Relaxed surfaces of LuFe4As2 (P42/mnm)

Miller indices refer to the conventional cell with roughly a = 7.5 Å, c = 3.7 Å. A slab's termination, or an adsorbate's site, needn't be the most stable one. Unless it was free, the lattice is the bulk crystal's, which may come from another functional.

A (110) slab (12 As, 24 Fe and 6 Lu atoms, net moment 63 μB), relaxed in r2SCAN with the first 14 atoms held:
42
Lattice="3.6989 0 0 0 10.6008 0 0 0 29.7413" pbc="T T F"
Fe 1.849 3.006 12.92
Fe 1.849 7.594 12.92
Fe 0 1.4 13.814
As 1.849 5.3 13.757
Fe 0 9.201 13.814
Fe 0 3.9 14.527
Fe 0 6.7 14.527
As 1.849 0 14.584
Fe 1.849 2.294 15.421
Fe 1.849 8.307 15.421
Lu 0 0 16.821
As 0 3.064 16.821
Lu 1.849 5.3 16.821
As 0 7.537 16.821
Fe 1.849 2.397 7.917
Fe 1.849 8.204 7.917
As 1.849 0 8.152
Fe 0 3.798 8.719
Fe 0 6.803 8.719
Fe 0 1.294 9.226
As 1.849 5.3 9.162
Fe 0 9.307 9.226
Fe 1.849 3.049 10.216
Fe 1.849 7.552 10.216
Lu 1.849 0 11.459
As 0 2.219 11.507
Lu 0 5.3 11.536
As 0 8.382 11.507
Fe 1.849 2.299 18.235
Fe 1.849 8.302 18.235
As 1.849 0 19.045
Fe 0 3.86 19.117
Fe 0 6.74 19.117
As 1.849 5.3 19.803
Fe 0 1.412 19.893
Fe 0 9.189 19.893
Fe 1.849 3.013 20.833
Fe 1.849 7.588 20.833
Lu 1.849 0 21.917
Lu 0 5.3 21.872
As 0 2.28 22.316
As 0 8.321 22.316

A (211) slab (20 As, 40 Fe and 10 Lu atoms, net moment 107.4 μB), relaxed in r2SCAN:
70
Lattice="8.3588 0 0 -3.2735 10.0099 0 0 0 26.7665" pbc="T T F"
As 3.493 2.87 7.508
As 0.072 8.547 7.51
Fe 4.549 0.731 7.871
As -0.616 2.335 7.95
Fe 1.36 3.699 8.273
Lu 1.582 0.558 8.425
Fe -0.906 4.695 8.633
Lu 4.272 5.375 8.64
Fe 0.839 6.474 8.644
Fe 2.185 8.623 8.614
Fe -1.567 7.226 8.714
As 4.603 8.231 8.797
Fe 5.56 2.653 9.067
Fe 6.882 0.444 9.28
Fe 3.186 2.733 10.023
Fe 4.582 0.446 10.206
As 1.976 4.938 10.242
Fe -0.16 8.355 10.306
As 6.151 4.449 10.647
Fe -0.224 5.875 10.716
Lu 0.083 2.618 10.871
Fe 5.733 6.862 10.863
Fe -2.912 9.314 10.964
Lu 2.772 7.631 11.086
As 2.348 0.664 11.177
As 6.588 0.439 11.697
Fe 3.962 4.789 11.66
Fe 5.232 2.508 11.753
Fe 2.89 2.624 12.602
As 0.386 7.224 12.59
Fe 1.597 5.059 12.652
Fe -1.816 8.217 12.93
As 4.605 6.719 13.096
Fe 1.064 0.685 13.267
Lu -1.549 4.887 13.383
Lu 0.993 9.892 13.383
Fe 4.196 9.09 13.5
As 0.655 3.056 13.67
Fe 7.076 1.558 13.836
Fe 3.664 4.716 14.115
As 4.874 2.551 14.176
Fe 2.37 7.151 14.164
Fe 0.028 7.267 15.013
Fe 1.298 4.985 15.107
As -1.328 9.336 15.069
As 2.912 9.111 15.589
Lu 2.488 2.143 15.681
Fe 8.172 0.461 15.803
Fe -0.472 2.913 15.904
Lu 5.178 7.157 15.895
Fe 5.484 3.9 16.05
As -0.89 5.326 16.119
Fe 5.42 1.42 16.46
As 3.284 4.837 16.524
Fe 0.678 9.329 16.561
Fe 2.074 7.042 16.743
Fe -1.622 9.331 17.487
Fe -0.299 7.122 17.699
As 0.657 1.544 17.969
Fe 6.827 2.548 18.053
Fe 4.421 3.3 18.123
Lu 0.988 4.4 18.126
Fe 6.167 5.079 18.134
Fe 3.076 1.151 18.152
Lu 3.678 9.217 18.342
Fe 3.901 6.076 18.493
As 5.876 7.44 18.816
Fe 0.712 9.044 18.896
As 5.189 1.228 19.257
As 1.767 6.905 19.258

A (221) slab (20 As, 40 Fe and 10 Lu atoms, net moment 107.8 μB), relaxed in r2SCAN with the first 21 atoms held:
70
Lattice="10.6008 0 0 5.3004 9.1006 0 0 0 25.6753" pbc="T T F"
Fe 3.006 3.695 10.912
Fe 7.594 3.695 10.912
Fe 3.9 1.256 11.141
Fe 6.7 1.256 11.141
As 5.3 3.208 11.592
Lu 10.601 7.517 11.929
As 10.601 2.726 12.265
Fe 9.201 4.677 12.716
Fe 12.001 4.677 12.716
Fe 2.294 2.238 12.945
Fe 8.307 2.238 12.945
Lu 5.3 9.02 13.006
As 8.364 9.02 13.006
As 12.837 9.02 13.006
Fe 7.594 6.701 13.067
Fe 13.607 6.701 13.067
Fe 3.9 4.262 13.295
Fe 6.7 4.262 13.295
As 5.3 6.214 13.747
Lu 5.3 1.423 14.083
As 10.601 5.732 14.419
As 5.3 5.844 7.8
Lu 10.601 1.386 7.972
As 2.206 3.135 8.432
As 8.395 3.135 8.432
Fe 6.699 7.725 8.592
Fe 14.503 7.725 8.592
Fe 7.542 5.432 8.725
Fe 13.66 5.432 8.725
Lu 5.3 3.183 8.782
As 5.3 0.384 8.956
Fe 2.888 0.812 8.953
Fe 7.713 0.812 8.953
Fe 9.211 7.522 9.149
Fe 11.991 7.522 9.149
Lu 10.601 4.511 9.814
As 5.3 8.88 10.23
Fe 1.387 1.804 10.534
Fe 9.214 1.804 10.534
Lu 5.3 6.01 10.838
Fe 7.589 8.327 10.822
Fe 13.613 8.327 10.822
As 8.404 6.024 10.881
As 12.798 6.024 10.881
Fe 9.304 7.794 14.981
Fe 11.898 7.794 14.981
As 3.085 2.934 15.14
As 7.516 2.934 15.14
Fe 2.269 0.628 15.176
Fe 8.332 0.628 15.176
Lu 10.601 2.916 15.173
Fe 8.316 5.265 15.183
Fe 12.886 5.265 15.183
Fe 6.759 7.159 15.445
Fe 14.443 7.159 15.445
As 5.3 9.091 15.949
Lu 5.3 4.482 16.231
Fe 3.946 1.446 16.827
Fe 6.654 1.446 16.827
Fe 8.207 8.171 17.09
Fe 12.994 8.171 17.09
Lu 10.601 5.828 17.24
Fe 2.227 3.618 17.289
Fe 8.374 3.618 17.289
As 10.601 8.609 17.257
Fe 1.49 1.339 17.354
Fe 9.11 1.339 17.354
As 7.525 5.863 17.516
As 13.677 5.863 17.516
As 10.601 3.143 18.201

A (100) slab (8 As, 16 Fe and 4 Lu atoms, net moment 44 μB), relaxed in r2SCAN:
28
Lattice="3.6989 0 0 0 7.4959 0 0 0 29.6468" pbc="T T F"
As 0 6.013 7.59
Fe 1.849 4.48 8.012
Fe 0 2.883 8.651
Lu 1.849 7.354 9.309
Fe 0 4.945 9.845
Fe 1.849 3.058 10.281
As 0 1.524 10.732
As 1.849 5.247 11.397
Fe 0 6.82 11.808
Fe 1.849 1.121 12.315
Lu 0 3.697 12.942
Fe 1.849 6.348 13.579
Fe 0 0.601 14.085
As 1.849 2.131 14.537
As 0 5.879 15.11
Fe 1.849 4.349 15.562
Fe 0 2.6 16.068
Lu 1.849 7.445 16.704
Fe 0 4.869 17.332
Fe 1.849 3.072 17.839
As 0 1.499 18.25
As 1.849 5.272 18.915
Fe 0 6.806 19.365
Fe 1.849 1.197 19.802
Lu 0 3.606 20.337
Fe 1.849 6.631 20.996
Fe 0 0.732 21.635
As 1.849 2.265 22.057
